Relaxed structures from a DFT study of these cases:
- tetrakis(dimethylamido)hafnium adsorbed on a full inhibitor layer of hexafluoroacetylacetone (enol) (bound by Hhfac → C5HO2F6* + ½ H2; 2.7 per nm²) on bare Cu(111)
- the reaction Hf(NMe2)4 → C8H23HfN4* + H* (by C-H scission; Hf(NMe2)4 = tetrakis(dimethylamido)hafnium) at a full inhibitor layer of hexafluoroacetylacetone (enol) (bound by Hhfac → C5HO2F6* + ½ H2; 2.7 per nm²) on bare Cu(111)
- the reaction [C5HF6O2]* + Hf(NMe2)4 → NMe2* + [C5HF6O2]Hf(NMe2)3* (Hf(NMe2)4 = tetrakis(dimethylamido)hafnium) at a full inhibitor layer of hexafluoroacetylacetone (enol) (bound by Hhfac → C5HO2F6* + ½ H2; 2.7 per nm²) on bare Cu(111)
- the reaction Hf(NMe2)4 → Hf(NMe2)3* + NMe2* (Hf(NMe2)4 = tetrakis(dimethylamido)hafnium) at a full inhibitor layer of hexafluoroacetylacetone (enol) (bound by Hhfac → C5HO2F6* + ½ H2; 2.7 per nm²) on bare Cu(111)
- tetrakis(dimethylamido)hafnium adsorbed on a full inhibitor layer of hexafluoroacetylacetone (enol) (bound by Hhfac → C5HO2F6* + ½ H2; 2.7 per nm²), less one molecule per cell, on bare Cu(111)
- the reaction Hf(NMe2)4 → C8H23HfN4* + H* (by C-H scission; Hf(NMe2)4 = tetrakis(dimethylamido)hafnium) at a full inhibitor layer of hexafluoroacetylacetone (enol) (bound by Hhfac → C5HO2F6* + ½ H2; 2.7 per nm²), less one molecule per cell, on bare Cu(111)
- the reaction Hf(NMe2)4 → Hf(NMe2)3* + NMe2* (Hf(NMe2)4 = tetrakis(dimethylamido)hafnium) at a full inhibitor layer of hexafluoroacetylacetone (enol) (bound by Hhfac → C5HO2F6* + ½ H2; 2.7 per nm²), less one molecule per cell, on bare Cu(111)
- the reaction [C5HF6O2]* + Hf(NMe2)4 → NMe2* + [C5HF6O2]Hf(NMe2)3* (Hf(NMe2)4 = tetrakis(dimethylamido)hafnium) at a full inhibitor layer of hexafluoroacetylacetone (enol) (bound by Hhfac → C5HO2F6* + ½ H2; 2.7 per nm²), less one molecule per cell, on bare Cu(111)

They can include metastable forms and reference structures, such as a clean host or a free molecule. Learned potentials proposed many of the starting structures, and made any amorphous part.

A slab (C23Cu108F18H27HfN4O6), relaxed in r2SCAN+rVV10 with the first 54 atoms held:
187
Lattice="13.0813 0 0 -6.5407 11.3288 0 0 0 27.5" pbc="T T F"
Cu 2.907 0 6
Cu 7.267 0 6
Cu 11.628 0 6
Cu 0.727 1.259 6
Cu 5.087 1.259 6
Cu 9.448 1.259 6
Cu -1.454 2.518 6
Cu 2.907 2.518 6
Cu 7.267 2.518 6
Cu 0.727 3.776 6
Cu 5.087 3.776 6
Cu 9.448 3.776 6
Cu -1.454 5.035 6
Cu 2.907 5.035 6
Cu 7.267 5.035 6
Cu -3.634 6.294 6
Cu 0.727 6.294 6
Cu 5.087 6.294 6
Cu -1.454 7.553 6
Cu 2.907 7.553 6
Cu 7.267 7.553 6
Cu -3.634 8.811 6
Cu 0.727 8.811 6
Cu 5.087 8.811 6
Cu -5.814 10.07 6
Cu -1.453 10.07 6
Cu 2.907 10.07 6
Cu 1.454 0 8.055
Cu 5.814 0 8.055
Cu 10.174 0 8.055
Cu -0.727 1.259 8.055
Cu 3.634 1.259 8.055
Cu 7.994 1.259 8.055
Cu 1.454 2.518 8.055
Cu 5.814 2.518 8.055
Cu 10.174 2.518 8.055
Cu -0.727 3.776 8.055
Cu 3.634 3.776 8.055
Cu 7.994 3.776 8.055
Cu -2.907 5.035 8.055
Cu 1.454 5.035 8.055
Cu 5.814 5.035 8.055
Cu -0.727 6.294 8.055
Cu 3.634 6.294 8.055
Cu 7.994 6.294 8.055
Cu -2.907 7.553 8.055
Cu 1.454 7.553 8.055
Cu 5.814 7.553 8.055
Cu -5.087 8.811 8.055
Cu -0.727 8.811 8.055
Cu 3.634 8.811 8.055
Cu -2.907 10.07 8.055
Cu 1.454 10.07 8.055
Cu 5.814 10.07 8.055
Cu 6.528 1.24 10.081
Cu 10.889 1.24 10.088
Cu -0.003 2.505 10.083
Cu 4.348 2.501 10.088
Cu 8.716 2.522 10.1
Cu 2.17 3.747 10.079
Cu 6.53 3.762 10.077
Cu 10.886 3.771 10.104
Cu -0.014 5.016 10.098
Cu 4.352 5.021 10.07
Cu 8.723 5.028 10.097
Cu -2.183 6.289 10.127
Cu 2.171 6.279 10.063
Cu 6.54 6.297 10.096
Cu -0.02 7.537 10.113
Cu 8.704 7.546 10.122
Cu 4.365 7.557 10.103
Cu -2.175 8.777 10.122
Cu 2.172 8.811 10.094
Cu 6.529 8.808 10.121
Cu 4.358 10.049 10.128
Cu -4.345 10.078 10.129
Cu -0.015 10.061 10.08
Cu -2.217 11.314 10.138
Cu 2.179 11.309 10.098
Cu 6.533 11.319 10.095
Cu 2.191 1.219 10.15
Cu 11.64 0.027 12.122
Cu 0.716 1.278 12.123
Cu 5.08 1.266 12.103
Cu 9.422 1.256 12.104
Cu 2.9 2.528 12.139
Cu 7.245 2.501 12.104
Cu 11.627 2.49 12.108
Cu 0.734 3.753 12.137
Cu 5.068 3.754 12.112
Cu -1.409 4.993 12.124
Cu 2.889 5.005 12.079
Cu 7.215 5.005 12.083
Cu 5.045 6.234 12.081
Cu 0.741 6.258 12.098
Cu 9.406 6.318 12.124
Cu 2.87 7.515 12.071
Cu -3.629 8.81 12.119
Cu 0.72 8.803 12.112
Cu -5.796 10.095 12.089
Cu -1.442 10.062 12.098
Cu 0.708 11.314 12.111
Cu 9.407 3.72 12.158
Cu -1.444 7.532 12.249
Cu 7.271 7.535 12.177
Cu 5.068 8.771 12.19
Cu 2.844 10.059 12.161
Cu 2.931 0.067 12.506
O 9.963 5.063 13.727
O 4.134 10.056 13.818
O 6.056 7.986 13.976
H -5.469 9.914 14.119
H 5.148 1.154 14.198
H -3.357 9.027 14.205
O -1.151 7.211 14.269
H 0.718 0.285 14.544
N -3.756 11.11 14.544
H 6.477 0.024 14.556
H -1.94 10.015 14.659
H 6.695 1.764 14.822
F 2.509 6.399 14.786
C -3.01 9.889 14.833
C -5.162 10.775 14.764
C 5.963 0.943 14.916
F -1.372 3.183 14.864
F 4.482 5.493 14.862
F 7.58 4.467 14.971
C 9.838 5.178 14.996
C 4.081 9.833 15.069
C 5.902 8.215 15.204
F 9.193 0.376 15.291
F 9.073 2.98 15.441
O 3.465 3.126 15.428
C 2.648 4.08 15.43
H 0.641 4.857 15.364
C 3.268 5.487 15.42
C -1.511 6.89 15.422
C 1.259 3.989 15.541
F 7.993 7.173 15.494
C 8.757 4.275 15.601
F 1.805 9.727 15.552
C -2.503 5.985 15.834
C 4.939 9.031 15.802
H -5.348 10.454 15.8
C 2.898 10.485 15.775
C 0.693 2.783 15.947
H -3.16 9.561 15.875
C -0.834 2.654 15.979
F 11.865 1.378 16.053
C 6.866 7.485 16.147
N 5.42 0.828 16.231
O 1.31 1.771 16.348
F -0.58 8.881 16.33
C -0.702 7.569 16.55
Hf 3.421 1.216 16.596
F 6.333 6.359 16.636
F 0.539 7.048 16.595
F 3.398 5.91 16.689
F 8.563 4.489 16.905
H -2.708 5.919 16.89
H 4.857 9.031 16.879
F -1.357 3.305 17.032
H 5.316 3.567 17.023
H 7.237 1.444 17.114
F 3.068 10.584 17.099
C 6.455 0.681 17.236
F 7.21 8.248 17.198
H 0.401 11.029 17.18
F -1.246 7.409 17.766
N -3.89 11.142 17.882
H 0.601 0.276 17.966
C 4.962 3.479 18.052
H -1.962 10.298 18.075
H 6.029 0.792 18.234
N 3.928 2.469 18.175
H 4.604 4.465 18.379
H -3.287 9.213 18.504
C -2.946 10.258 18.546
C -5.189 11.035 18.513
H -5.516 9.992 18.575
H 5.829 3.233 18.684
H 1.375 0.082 19.548
C 3.48 2.402 19.547
H -2.826 10.519 19.609
H 2.688 1.666 19.666
H 3.097 3.375 19.89
H 4.304 2.134 20.228
